Relaxed structures from a DFT study of these cases:
- Mo(CO)6 adsorbed on a full inhibitor layer of butanoic acid (bound by nPrCOOH + OH* → C4H7O2* + H2O; 3.4 per nm²) on amorphous SiO2 with 4.1 OH per nm²
- the reaction [C4H7O2]* + Mo(CO)6 → [C4H7O2]Mo(CO)5* + CO at a full inhibitor layer of butanoic acid (bound by nPrCOOH + OH* → C4H7O2* + H2O; 3.4 per nm²) on amorphous SiO2 with 4.1 OH per nm²
- the reaction Mo(CO)6 → Mo(CO)5* + CO at a full inhibitor layer of butanoic acid (bound by nPrCOOH + OH* → C4H7O2* + H2O; 3.4 per nm²) on amorphous SiO2 with 4.1 OH per nm²
- Mo(CO)6 adsorbed on a full inhibitor layer of butanoic acid (bound by nPrCOOH + OH* → C4H7O2* + H2O; 3.4 per nm²), less one molecule per cell, on amorphous SiO2 with 4.1 OH per nm²
- the reaction [C4H7O2]* + Mo(CO)6 → [C4H7O2]Mo(CO)5* + CO at a full inhibitor layer of butanoic acid (bound by nPrCOOH + OH* → C4H7O2* + H2O; 3.4 per nm²), less one molecule per cell, on amorphous SiO2 with 4.1 OH per nm²
- the reaction Mo(CO)6 → Mo(CO)5* + CO at a full inhibitor layer of butanoic acid (bound by nPrCOOH + OH* → C4H7O2* + H2O; 3.4 per nm²), less one molecule per cell, on amorphous SiO2 with 4.1 OH per nm²

They can include metastable forms and reference structures, such as a clean host or a free molecule. Learned potentials proposed many of the starting structures, and made any amorphous part.

A slab (C21H36MoO69Si29), relaxed in r2SCAN+rVV10 with the first 34 atoms held:
156
Lattice="12.0481 0 0 -0.1842 12.0409 0 0 0 30" pbc="T T F"
H 6.495 8.504 6
H 1.397 2.37 6.221
H 5.891 4.253 6.189
H 11.44 11.547 6.235
O 0.269 11.591 6.618
O 0.771 2.226 6.933
O 8.161 3.645 7.092
H 10.633 4.226 7.212
Si 6.606 3.958 7.436
Si 6.571 8.685 7.449
Si 0.771 0.764 7.654
O 7.192 10.182 7.744
H 2.94 4.14 7.884
Si 9.444 3.98 8.027
O 5.941 2.668 8.148
O 7.549 7.546 8.092
O 5.076 8.57 8.086
O 2.237 0.405 8.21
O 6.488 5.182 8.481
O 9.145 0.083 8.704
O 11.695 0.874 8.784
O 9.067 5.368 8.81
O 3.884 10.753 8.875
O 9.703 2.679 8.951
Si 7.654 6.183 8.968
Si 7.948 10.878 9.001
Si 3.326 0.06 9.346
Si 10.2 1.178 9.301
Si 4.285 9.267 9.312
O 8.806 9.659 9.647
O 2.968 8.441 9.835
O 6.863 11.426 10.101
O 5.329 9.28 10.562
O 2.308 11.819 10.685
Si 3.006 4.295 9.33
O 3.003 5.89 9.473
O 4.469 1.163 9.656
Si 5.356 2.514 9.659
O 4.373 3.743 9.991
O 1.79 3.595 10.142
O 7.327 6.44 10.526
Si 2.848 7.027 10.577
O 6.528 2.617 10.78
O 10.336 1.103 10.903
Si 9.196 9.478 11.217
O 1.397 6.814 11.28
O 11.714 3.289 11.544
O 10.668 10.029 11.498
O 4.126 7.034 11.588
Si 1.282 3.316 11.657
O 9.029 7.959 11.732
Si 7.108 11.482 11.716
O 9.023 3.179 11.759
Si 10.438 2.375 11.911
Si 4.981 8.395 11.92
Si 7.592 2.436 11.985
Si 7.69 7.075 11.96
Si 1.989 0.292 12.13
O 7.947 0.863 12.056
O 8.157 10.338 12.095
O 1.948 1.931 12.21
O 0.296 11.834 12.303
O 6.418 7.936 12.498
O 1.674 4.589 12.623
Si 1.152 6.13 12.731
Si 11.405 10.639 12.803
O 5.89 11.308 12.776
O 4.007 9.255 12.874
O 8.03 5.936 13.05
O 2.754 11.61 13.225
O 11.678 6.139 13.328
O 0.231 9.381 13.327
O 10.724 1.833 13.398
O 7.041 2.804 13.462
O 1.899 7.176 13.74
H 4.11 5.575 13.833
H 3.62 3.083 13.901
Si 3.352 10.284 13.946
O 10.31 11.267 13.853
H 5.539 4.585 14.032
Si 1.129 8.503 14.345
Si 10.216 0.723 14.442
Si 5.889 11.378 14.417
C 4.617 4.9 14.524
Si 8.59 5.619 14.521
O 9.254 4.154 14.591
O 8.7 1.085 14.836
C 3.779 3.664 14.81
O 6.165 0.838 14.942
Si 7.324 1.97 14.853
Si 11.307 6.514 14.875
O 2.287 9.48 14.867
O 4.519 10.747 14.946
O 9.713 6.702 15.012
O 7.194 10.498 14.953
H 2.796 3.924 15.21
O 0.685 11.91 15.237
H 9.73 3.957 15.436
O 6.338 7.622 15.385
O 0.036 7.856 15.371
H 4.285 3.022 15.532
O 7.321 5.61 15.574
C 6.224 6.445 15.589
H 9.25 9.368 15.599
O 11.883 5.303 15.817
C 4.967 5.677 15.814
O 11.037 0.915 15.868
H 3.043 0.998 16.034
C 0.239 0.449 16.089
H 7.261 3.823 16.117
H 4.17 6.365 16.095
O 7.139 2.866 16.166
C 7.345 10.08 16.21
C 8.667 9.463 16.515
H 5.137 4.967 16.628
O 10.517 3.951 16.947
C 11.49 4.671 16.945
H 8.476 8.457 16.901
O 6.462 10.264 17.037
C 3.211 0.905 17.108
H 1.928 5.908 17.112
H 11.437 9.627 17.137
H 4.176 0.416 17.241
H 9.579 11.299 17.205
H 2.18 4.193 17.391
H 1.914 11.126 17.426
C 0.713 0.716 17.484
H 3.287 1.91 17.533
O 2.936 8.422 17.543
H 0.7 1.803 17.63
C 9.411 10.284 17.577
C 2.086 0.123 17.772
C 1.796 5.111 17.847
C 3.935 8.815 17.951
C 10.73 9.635 17.968
C 0.305 4.945 18.138
H 11.989 0.333 18.158
H 10.573 8.597 18.275
O 6.836 6.421 18.503
H 8.768 10.384 18.452
H -0.08 5.88 18.568
C 6.424 7.492 18.594
H 11.193 10.157 18.808
H 2.236 0.101 18.853
H 0.11 4.164 18.875
H 3.641 5.57 18.886
Mo 5.648 9.331 18.953
C 2.582 5.432 19.11
H 2.222 6.352 19.575
C 4.886 11.141 19.567
H 2.502 4.63 19.847
O 4.653 0.056 20.037
C 7.226 9.66 20.202
C 4.769 8.525 20.499
O 8.045 9.765 20.997
O 4.235 8.038 21.399

A slab (C16H36O64Si29), relaxed in r2SCAN+rVV10 with the first 34 atoms held:
145
Lattice="12.0481 0 0 -0.1842 12.0409 0 0 0 30" pbc="T T F"
H 6.495 8.504 6
H 1.397 2.37 6.221
H 5.891 4.253 6.189
H 11.44 11.547 6.235
O 0.269 11.591 6.618
O 0.771 2.226 6.933
O 8.161 3.645 7.092
H 10.633 4.226 7.212
Si 6.606 3.958 7.436
Si 6.571 8.685 7.449
Si 0.771 0.764 7.654
O 7.192 10.182 7.744
H 2.94 4.14 7.884
Si 9.444 3.98 8.027
O 5.941 2.668 8.148
O 7.549 7.546 8.092
O 5.076 8.57 8.086
O 2.237 0.405 8.21
O 6.488 5.182 8.481
O 9.145 0.083 8.704
O 11.695 0.874 8.784
O 9.067 5.368 8.81
O 3.884 10.753 8.875
O 9.703 2.679 8.951
Si 7.654 6.183 8.968
Si 7.948 10.878 9.001
Si 3.326 0.06 9.346
Si 10.2 1.178 9.301
Si 4.285 9.267 9.312
O 8.806 9.659 9.647
O 2.968 8.441 9.835
O 6.863 11.426 10.101
O 5.329 9.28 10.562
O 2.308 11.819 10.685
Si 3.006 4.299 9.331
O 3 5.893 9.478
O 4.467 1.165 9.66
Si 5.357 2.517 9.66
O 4.373 3.746 9.988
O 1.793 3.6 10.153
O 7.327 6.45 10.525
Si 2.853 7.029 10.584
O 6.531 2.628 10.779
O 10.347 1.1 10.903
Si 9.2 9.472 11.211
O 1.413 6.818 11.305
O 10.693 10.008 11.445
O 11.731 3.281 11.574
O 4.133 7.037 11.593
O 9.038 3.175 11.742
Si 1.299 3.325 11.673
O 9.024 7.961 11.742
Si 7.11 11.481 11.715
Si 10.447 2.37 11.917
Si 4.981 8.402 11.924
Si 7.6 2.447 11.981
Si 7.683 7.074 11.968
Si 2.007 0.304 12.13
O 7.934 0.871 12.058
O 8.191 10.364 12.087
O 1.975 1.94 12.221
O 0.311 11.854 12.331
O 6.418 7.95 12.503
O 1.7 4.592 12.641
Si 11.426 10.618 12.743
Si 1.177 6.135 12.76
O 5.881 11.28 12.752
O 3.985 9.256 12.87
O 7.997 5.919 13.047
O 11.708 6.151 13.35
O 0.293 9.389 13.263
O 2.74 11.625 13.257
O 10.716 1.809 13.403
O 7.082 2.835 13.465
O 1.928 7.189 13.767
O 10.343 11.229 13.807
Si 3.369 10.293 13.954
H 4.142 5.588 14.136
Si 1.144 8.522 14.332
Si 10.2 0.668 14.407
H 5.386 4.379 14.393
Si 5.917 11.364 14.402
H 3.185 3.27 14.456
O 9.359 4.203 14.512
Si 8.632 5.636 14.501
O 8.692 1.034 14.814
Si 7.328 1.948 14.832
O 6.142 0.854 14.859
C 4.553 4.895 14.875
Si 11.284 6.578 14.874
O 9.692 6.804 14.897
O 2.273 9.525 14.887
O 7.219 10.476 14.883
O 4.54 10.742 14.946
H 9.861 3.831 15.259
C 3.513 3.872 15.304
O 6.455 7.583 15.425
O 0.022 7.929 15.35
O 7.395 5.548 15.596
H 2.628 4.353 15.73
C 6.332 6.42 15.689
H 9.489 9.85 15.737
O 11.106 0.64 15.796
H 1.811 1.227 15.916
O 11.837 5.383 15.859
H 3.935 3.195 16.05
H 7.321 3.799 16.086
C 5.082 5.703 16.077
O 7.207 2.84 16.154
C 7.508 10.435 16.218
H 4.347 6.434 16.413
H 8.501 8.608 16.444
O 10.764 2.745 16.491
C 8.755 9.671 16.528
C 11.211 1.635 16.69
H 3.006 0.245 16.763
C 2.16 0.919 16.906
H 5.31 5.016 16.896
O 6.801 10.984 17.024
C 11.52 5.316 17.194
H 1.993 6.288 17.179
H 0.514 11.4 17.205
H 2.534 1.811 17.416
H 1.096 3.993 17.509
H 11.326 9.317 17.508
O 10.451 5.673 17.608
C 1.048 0.262 17.71
C 11.911 1.199 17.944
C 9.304 10 17.909
H 9.535 11.069 17.945
C 0.628 4.842 18.011
C 1.661 5.967 18.172
H 10.303 8.112 18.281
C 10.538 9.178 18.252
H 11.147 0.695 18.548
H 0.155 2.095 18.491
H 3.335 4.643 18.543
H 1.182 6.833 18.638
H 8.517 9.842 18.65
H 1.244 11.987 18.685
H 0.253 4.529 18.986
C 2.85 5.508 19.002
H 3.595 6.299 19.099
H 10.94 9.461 19.227
H 2.537 5.219 20.007
